Relaxed crystal structures

CuAuCrO5 (I4/mmm), relaxed in r2SCAN+U:
{"group": "I4/mmm", "cell": {"a": 6.146, "c": 12.033}, "sites": [["Cu", "4d", 0, 0.5, 0.25], ["Au", "4c", 0, 0.5, 0], ["Cr", "4e", 0, 0, 0.1605], ["O", "4e", 0, 0, 0.2901], ["O", "16n", 0, 0.2967, 0.1272]]}

CuAuCrO5 (P-1), relaxed in r2SCAN+U:
{"group": "P-1", "cell": {"a": 6.372, "b": 5.636, "c": 7.811, "alpha": 88.62, "beta": 83, "gamma": 66.34}, "sites": [["Au", "1a", 0, 0, 0], ["Au", "1e", 0.5, 0.5, 0], ["Cu", "2i", 0.3128, 0.7404, 0.6332], ["Cr", "2i", 0.7558, 0.8917, 0.6866], ["O", "2i", 0.2394, 0.6899, 0.8682], ["O", "2i", 0.758, -0.0704, 0.8998], ["O", "2i", 0.6268, 0.1784, 0.6037], ["O", "2i", 0.6129, 0.7108, 0.6651], ["O", "2i", 0.0193, 0.7515, 0.5907]]}

CuAuCrO5 (Cmmm), relaxed in r2SCAN+U:
{"group": "Cmmm", "cell": {"a": 9.46, "b": 13.296, "c": 2.999}, "sites": [["Cr", "4e", 0.25, 0.25, 0], ["Cu", "4j", 0, 0.1034, 0.5], ["Au", "4j", 0, 0.3809, 0.5], ["O", "8p", 0.1399, 0.376, 0], ["O", "8q", 0.1446, 0.1981, 0.5], ["O", "4h", 0.1192, 0, 0.5]]}

CuAuCrO5 (C2/m), relaxed in r2SCAN+U:
{"group": "C2/m", "cell": {"a": 9.583, "b": 6.705, "c": 8.238, "beta": 120.95}, "sites": [["Cu", "4i", 0.1524, 0, 0.2195], ["Au", "4e", 0.25, 0.25, 0], ["Cr", "4i", 0.3213, 0, 0.6775], ["O", "4i", 0.1248, 0, 0.9655], ["O", "4i", 0.1694, 0, 0.4543], ["O", "4i", 0.4991, 0, 0.7077], ["O", "8j", 0.1944, 0.2885, 0.2036]]}

CuAuCrO5 (P21/m), relaxed in r2SCAN+U:
{"group": "P2_1/m", "cell": {"a": 5.461, "b": 5.951, "c": 13.772, "beta": 91.56}, "sites": [["Au", "2a", 0, 0, 0], ["Au", "2e", 0.5009, 0.25, -0.003], ["O", "2e", 0.1835, 0.25, 0.0674], ["O", "2e", 0.1776, 0.75, 0.0704], ["Cu", "4f", 0.2397, 0.0021, 0.3489], ["Cr", "2e", 0.7336, 0.25, 0.2583], ["O", "2e", 0.4707, 0.25, 0.3272], ["O", "2e", 1.0057, 0.25, 0.3274], ["O", "4f", 0.7292, 0.0327, 0.1922], ["Cr", "2e", 0.7447, 0.75, 0.4229], ["O", "2e", 0.4748, 0.75, 0.3542], ["O", "2e", 1.0053, 0.75, 0.3544], ["O", "4f", 0.7493, 0.5327, 0.4903]]}

CuAuCrO5 (P-1), relaxed in r2SCAN+U:
{"group": "P-1", "cell": {"a": 5.472, "b": 5.987, "c": 26.137, "alpha": 93.26, "beta": 91.48, "gamma": 90}, "sites": [["Au", "2i", 0.9839, 0.8935, 0.0738], ["Au", "2i", 0.984, 0.3937, 0.0738], ["Au", "2i", 0.4827, 0.143, 0.0715], ["Au", "2i", 0.4815, 0.6435, 0.0736], ["O", "2i", 0.1661, 0.1523, 0.109], ["O", "2i", 0.1623, 0.6526, 0.11], ["O", "2i", 0.807, 0.1344, 0.0368], ["O", "2i", 0.803, 0.6346, 0.0379], ["O", "2i", 0.7102, 0.9526, 0.1731], ["O", "2i", 0.7103, 0.3846, 0.173], ["Cr", "2i", 0.7143, 0.1773, 0.208], ["O", "2i", 0.4507, 0.1863, 0.244], ["O", "2i", 0.9865, 0.1863, 0.2441], ["Cu", "2i", 0.22, 0.9408, 0.2556], ["Cu", "2i", 0.22, 0.4377, 0.2556], ["O", "2i", 0.4547, 0.6899, 0.2582], ["O", "2i", 0.986, 0.6899, 0.2583], ["Cr", "2i", 0.7248, 0.6989, 0.2946], ["O", "2i", 0.7291, 0.4921, 0.3301], ["O", "2i", 0.7291, 0.9234, 0.3301], ["O", "2i", 0.2303, 0.9933, 0.3392], ["O", "2i", 0.2303, 0.4266, 0.3392], ["Cr", "2i", 0.2346, 0.2188, 0.3747], ["O", "2i", 0.5026, 0.2278, 0.4108], ["O", "2i", 0.9755, 0.2278, 0.4108], ["Cu", "2i", 0.7399, 0.9792, 0.4178], ["Cu", "2i", 0.7399, 0.4799, 0.4178], ["O", "2i", 0.504, 0.7311, 0.4243], ["O", "2i", 0.9774, 0.7312, 0.4243], ["Cr", "2i", 0.2452, 0.7402, 0.4608], ["O", "2i", 0.2495, 0.5329, 0.4963], ["O", "2i", 0.2495, 0.9653, 0.4962]]}

CuAuCrO5 (Cmme), relaxed in r2SCAN+U:
{"group": "Cmme", "cell": {"a": 9.999, "b": 9.379, "c": 4.902}, "sites": [["Cu", "4c", 0, 0, 0], ["Au", "4e", 0.25, 0.25, 0], ["Cr", "4g", 0, 0.25, 0.329], ["O", "4g", 0, 0.25, 0.6514], ["O", "16o", 0.1231, 0.1193, 0.1928]]}

CuAuVO5 (Cmme), relaxed in r2SCAN+U:
{"group": "Cmme", "cell": {"a": 9.961, "b": 9.284, "c": 4.849}, "sites": [["Cu", "4c", 0, 0, 0], ["Au", "4e", 0.25, 0.25, 0], ["V", "4g", 0, 0.25, 0.3342], ["O", "4g", 0, 0.25, 0.6673], ["O", "16o", 0.1257, 0.1165, 0.2029]]}

CuAuVO5 (C2/m), relaxed in r2SCAN+U:
{"group": "C2/m", "cell": {"a": 9.379, "b": 6.875, "c": 8.222, "beta": 121.16}, "sites": [["Cu", "4i", 0.1534, 0, 0.22], ["Au", "4e", 0.25, 0.25, 0], ["V", "4i", 0.3193, 0, 0.6821], ["O", "4i", 0.1305, 0, 0.9668], ["O", "4i", 0.1661, 0, 0.4516], ["O", "4i", 0.4962, 0, 0.6949], ["O", "8j", 0.1882, 0.2819, 0.1977]]}

CuAuCrO5 (Cmc21), relaxed in r2SCAN+U:
{"group": "Cmc2_1", "cell": {"a": 5.666, "b": 9.49, "c": 8.914}, "sites": [["Cu", "4a", 0, 0.2812, 0.988], ["Au", "4a", 0, 0.7717, 0.0556], ["Cr", "4a", 0, 0.4014, 0.2876], ["O", "4a", 0, 0.5671, 0.3139], ["O", "8b", 0.2105, 0.3667, 0.1341], ["O", "8b", 0.2771, 0.1735, 0.9226]]}

CuAuCrO5 (P21/m), relaxed in r2SCAN+U:
{"group": "P2_1/m", "cell": {"a": 6.927, "b": 6.751, "c": 4.902, "beta": 86.02}, "sites": [["Cu", "2a", 0, 0, 0], ["Au", "2b", 0.5, 0, 0], ["Cr", "2e", 0.2144, 0.25, 0.331], ["O", "2e", 0.1899, 0.25, 0.6546], ["O", "2e", 0.9826, 0.25, 0.1875], ["O", "2e", 0.4895, 0.25, 0.2174], ["O", "4f", 0.2349, 0.9953, 0.1886]]}

CuAuCrO5 (R-3), relaxed in r2SCAN+U:
{"group": "R-3", "cell": {"a": 17.435, "c": 9.216}, "sites": [["Cr", "18f", 0.2156, 0.0535, 0.2433], ["Cu", "18f", 0.2228, 0.1587, -0.0004], ["Au", "18f", 0.0306, 0.9074, 0.2902], ["O", "18f", 0.3017, 0.076, 0.3319], ["O", "18f", 0.1164, 0.0289, 0.368], ["O", "18f", 0.2343, 0.0582, 0.0512], ["O", "18f", 0.2111, 0.1577, 0.2104], ["O", "18f", 0.1461, 0.9308, 0.2109]]}

CuAuCrO5 (Pbcm), relaxed in r2SCAN+U:
{"group": "Pbcm", "cell": {"a": 4.983, "b": 9.322, "c": 9.942}, "sites": [["Au", "4a", 0, 0, 0], ["Cu", "4d", 0.9434, 0.2545, 0.25], ["Cr", "4d", 0.3238, 0.0252, 0.25], ["O", "4d", 0.6376, 0.0516, 0.25], ["O", "8e", 0.1562, 0.1444, 0.1263], ["O", "8e", 0.2257, 0.8842, 0.1263]]}

CuAuCrO5 (C2/m), relaxed in r2SCAN+U:
{"group": "C2/m", "cell": {"a": 15.905, "b": 6.917, "c": 7.552, "beta": 132.23}, "sites": [["Cu", "4e", 0.25, 0.25, 0], ["Au", "4i", 0.0919, 0, 1.0327], ["Cr", "4i", 0.1419, 0, 0.5161], ["O", "4i", 0.2314, 0, 1.0587], ["O", "4i", 0.196, 0, 0.387], ["O", "4i", -0.0013, 0, 0.3149], ["O", "8j", 0.1883, 0.1901, 0.6862]]}

CuAuCrO5 (Pnma), relaxed in r2SCAN+U:
{"group": "Pnma", "cell": {"a": 9.493, "b": 5.69, "c": 8.213}, "sites": [["Cu", "4c", 0.2313, 0.25, 0.2737], ["Au", "4a", 0, 0, 0], ["Cr", "4c", 0.2239, 0.25, 0.7058], ["O", "4c", 0.1339, 0.25, 0.5458], ["O", "8d", 0.1374, 0.517, 0.1834], ["O", "8d", 0.159, 0.0141, 0.8426]]}
